Relaxed crystal structures

LiTi6N8 (Fm-3m), relaxed in r2SCAN:
{"group": "Fm-3m", "cell": {"a": 8.311}, "sites": [["Li", "4a", 0, 0, 0], ["Ti", "24d", 0, 0.25, 0.25], ["N", "8c", 0.25, 0.25, 0.25], ["N", "24e", 0.2482, 0, 0]]}

Mg2Ti8N11 (P-1), relaxed in r2SCAN:
{"group": "P-1", "cell": {"a": 5.163, "b": 5.162, "c": 7.901, "alpha": 83.54, "beta": 89.8, "gamma": 80.35}, "sites": [["Mg", "2i", 0.2733, 0.3679, 0.5414], ["Ti", "2i", 0.6506, 0.1773, 0.2691], ["Ti", "2i", 0.911, 0.5374, 0.8257], ["Ti", "2i", 0.5436, 0.7384, 0.0888], ["Ti", "2i", 0.1825, 0.9131, 0.3545], ["N", "2i", 0.3313, 0.0953, 0.1418], ["N", "2i", 0.1365, 0.1821, 0.7693], ["N", "2i", 0.7661, 0.3779, 0.0477], ["N", "2i", 0.9528, 0.2624, 0.4035], ["N", "2i", 0.5979, 0.4488, 0.6914], ["N", "1f", 0.5, 0, 0.5]]}

MgSc3Ti9N14 (R3), relaxed in r2SCAN:
{"group": "R3", "cell": {"a": 7.995, "c": 14.848}, "sites": [["Mg", "3a", 0, 0, 0.4995], ["Sc", "9b", 0.2465, 0.1924, 0.3335], ["Ti", "9b", 0.7593, 0.8114, 0.6665], ["Ti", "9b", 0.6175, 0.1019, 0.1704], ["Ti", "9b", 0.3817, 0.9008, 0.8291], ["N", "9b", 0.8081, 0.0576, 0.0882], ["N", "9b", 0.2033, 0.9567, 0.9113], ["N", "9b", 0.0492, 0.2493, 0.4183], ["N", "9b", 0.9558, 0.7635, 0.5832], ["N", "3a", 0, 0, 0.2443], ["N", "3a", 0, 0, 0.7508]]}

Mg3ScTi15N20 (R3m), relaxed in r2SCAN:
{"group": "R3m", "cell": {"a": 5.986, "c": 36.605}, "sites": [["Sc", "3a", 0, 0, 0.4005], ["Mg", "3a", 0, 0, 0.2012], ["Mg", "3a", 0, 0, 0.5991], ["Mg", "3a", 0, 0, 0.7997], ["Ti", "9b", 0.5019, 0.4981, -0.0009], ["Ti", "9b", 0.4988, 0.5012, 0.2005], ["Ti", "9b", 0.5045, 0.4955, 0.3978], ["Ti", "9b", 0.4954, 0.5046, 0.6023], ["Ti", "9b", 0.4985, 0.5015, 0.8009], ["N", "3a", 0, 0, 0.0994], ["N", "3a", 0, 0, 0.3002], ["N", "3a", 0, 0, 0.5004], ["N", "3a", 0, 0, 0.6995], ["N", "3a", 0, 0, 0.9009], ["N", "9b", 0.5009, 0.4991, 0.1004], ["N", "9b", 0.4977, 0.5023, 0.2994], ["N", "9b", 0.5002, 0.4998, 0.5002], ["N", "9b", 0.5007, 0.4993, 0.7003], ["N", "9b", 0.5003, 0.4997, 0.8998]]}

MgSc5Ti13N20 (P1), relaxed in r2SCAN:
{"group": "P1", "cell": {"a": 10.491, "b": 8.003, "c": 6.786, "alpha": 75.44, "beta": 120.98, "gamma": 70.86}, "sites": [["Mg", "1a", 0.5003, -0.0006, 0.0005], ["Sc", "1a", 0.6009, 0.6028, 0.001], ["Sc", "1a", 0.1966, 0.1921, 0.0031], ["Sc", "1a", 0.0965, 0.6093, -0.0024], ["Sc", "1a", 0.3992, 0.3987, -0.001], ["Sc", "1a", 0.7064, 0.194, 0.0013], ["Ti", "1a", 0.2901, 0.8079, -0.0063], ["Ti", "1a", 0.904, 0.3908, 0.0033], ["Ti", "1a", 0.8043, 0.8063, -0.0024], ["Ti", "1a", 0.2425, -0.0012, 0.4906], ["Ti", "1a", 0.5568, 0.7975, 0.5016], ["Ti", "1a", 0.8507, 0.6073, 0.495], ["Ti", "1a", 0.1466, 0.3923, 0.5007], ["Ti", "1a", 0.4442, 0.1989, 0.5008], ["Ti", "1a", 0.7572, -0.0012, 0.5126], ["Ti", "1a", 0.0503, 0.8068, 0.4827], ["Ti", "1a", 0.3414, 0.6115, 0.4852], ["Ti", "1a", 0.6579, 0.3896, 0.515], ["Ti", "1a", 0.9494, 0.1943, 0.5171], ["N", "1a", 0.2898, 0.8864, 0.2675], ["N", "1a", 0.5759, 0.6976, 0.2603], ["N", "1a", 0.8797, 0.4991, 0.255], ["N", "1a", 0.1742, 0.2969, 0.2567], ["N", "1a", 0.482, 0.0917, 0.2665], ["N", "1a", 0.7811, 0.8931, 0.2553], ["N", "1a", 0.0773, 0.6883, 0.2657], ["N", "1a", 0.3786, 0.5005, 0.259], ["N", "1a", 0.681, 0.2946, 0.265], ["N", "1a", 0.9802, 0.1031, 0.2671], ["N", "1a", 0.7128, 0.102, 0.7325], ["N", "1a", 0.4184, 0.3032, 0.7348], ["N", "1a", 0.1172, 0.5057, 0.7339], ["N", "1a", 0.8217, 0.7008, 0.7472], ["N", "1a", 0.5258, 0.9043, 0.7418], ["N", "1a", 0.2215, 0.0978, 0.7433], ["N", "1a", 0.914, 0.3164, 0.7335], ["N", "1a", 0.6245, 0.5038, 0.7412], ["N", "1a", 0.3184, 0.7069, 0.7405], ["N", "1a", 0.0254, 0.9033, 0.7343]]}

LiMg4MnTi18N24 (Immm), relaxed in r2SCAN:
{"group": "Immm", "cell": {"a": 8.465, "b": 6.01, "c": 17.957}, "sites": [["Mn", "2a", 0, 0, 0], ["Li", "2c", 0.5, 0.5, 0], ["Mg", "4i", 0, 0, 0.1658], ["Mg", "4i", 0, 0, 0.3342], ["Ti", "2b", 0, 0.5, 0.5], ["Ti", "2d", 0.5, 0, 0.5], ["Ti", "4j", 0.5, 0, 0.1675], ["Ti", "4j", 0.5, 0, 0.3344], ["Ti", "8k", 0.25, 0.25, 0.25], ["Ti", "16o", 0.2556, 0.2508, 0.0825], ["N", "4e", 0.2553, 0, 0], ["N", "4f", 0.2468, 0.5, 0], ["N", "8m", 0.2522, 0, 0.1663], ["N", "8m", 0.2516, 0, 0.3333], ["N", "8l", 0, 0.262, 0.0837], ["N", "8l", 0, 0.258, 0.2495], ["N", "8l", 0, 0.26, 0.4158]]}

BaTi5N6 (P4/nmm), relaxed in r2SCAN:
{"group": "P4/nmm", "origin": 2, "cell": {"a": 4.151, "c": 16.604}, "sites": [["Ba", "2c", 0.25, 0.25, 0.9247], ["Ti", "2c", 0.25, 0.25, 0.2039], ["Ti", "2c", 0.25, 0.25, 0.7454], ["Ti", "4f", 0.75, 0.25, 0.3697], ["Ti", "2c", 0.25, 0.25, 0.505], ["N", "2c", 0.25, 0.25, 0.0933], ["N", "4f", 0.75, 0.25, 0.2371], ["N", "2c", 0.25, 0.25, 0.3747], ["N", "2c", 0.25, 0.25, 0.6289], ["N", "2b", 0.75, 0.25, 0.5]]}

MgSc4Ti11N17 (P1), relaxed in r2SCAN:
{"group": "P1", "cell": {"a": 6.765, "b": 5.252, "c": 9.582, "alpha": 90.15, "beta": 97.99, "gamma": 82.76}, "sites": [["Mg", "1a", 0.4707, 0.5865, 0.6507], ["Sc", "1a", 0.943, 0.1752, 0.2844], ["Sc", "1a", 0.5291, 0.4138, 0.3479], ["Sc", "1a", 0.7059, 0.8805, 0.4719], ["Sc", "1a", 0.296, 0.1179, 0.5338], ["Ti", "1a", 0.5996, 0.2393, 0.0524], ["Ti", "1a", 0.1677, 0.4752, 0.1082], ["Ti", "1a", 0.7635, 0.7223, 0.1625], ["Ti", "1a", 0.3441, 0.9437, 0.2213], ["Ti", "1a", 0.1187, 0.6464, 0.4109], ["Ti", "1a", 0.8816, 0.3549, 0.592], ["Ti", "1a", 0.0598, 0.8211, 0.718], ["Ti", "1a", 0.6565, 0.0567, 0.7761], ["Ti", "1a", 0.2329, 0.2778, 0.8307], ["Ti", "1a", 0.834, 0.529, 0.8845], ["Ti", "1a", 0.3982, 0.7611, 0.9406], ["N", "1a", 0.3044, 0.1215, 0.0278], ["N", "1a", 0.8751, 0.3739, 0.0846], ["N", "1a", 0.4699, 0.5932, 0.1402], ["N", "1a", 0.0633, 0.8046, 0.2112], ["N", "1a", 0.6409, 0.0534, 0.2545], ["N", "1a", 0.2335, 0.2982, 0.3173], ["N", "1a", 0.8327, 0.5298, 0.3844], ["N", "1a", 0.4004, 0.7668, 0.4335], ["N", "1a", 0.0017, -0.0038, 0.504], ["N", "1a", 0.5999, 0.2365, 0.5658], ["N", "1a", 0.168, 0.4757, 0.6208], ["N", "1a", 0.7714, 0.7031, 0.6824], ["N", "1a", 0.3549, 0.9405, 0.742], ["N", "1a", 0.9408, 0.1824, 0.7883], ["N", "1a", 0.5293, 0.4076, 0.856], ["N", "1a", 0.1189, 0.6348, 0.9086], ["N", "1a", 0.6963, 0.8803, 0.9689]]}

Li2CrTi9N12 (Cmmm), relaxed in r2SCAN:
{"group": "Cmmm", "cell": {"a": 8.37, "b": 5.951, "c": 8.934}, "sites": [["Cr", "2a", 0, 0, 0], ["Li", "4k", 0, 0, 0.3397], ["Ti", "2b", 0.5, 0, 0], ["Ti", "4l", 0, 0.5, 0.336], ["Ti", "8m", 0.25, 0.25, 0.1705], ["Ti", "4f", 0.25, 0.25, 0.5], ["N", "4g", 0.2491, 0, 0], ["N", "8o", 0.2527, 0, 0.3332], ["N", "8n", 0, 0.2542, 0.1626], ["N", "4j", 0, 0.2659, 0.5]]}
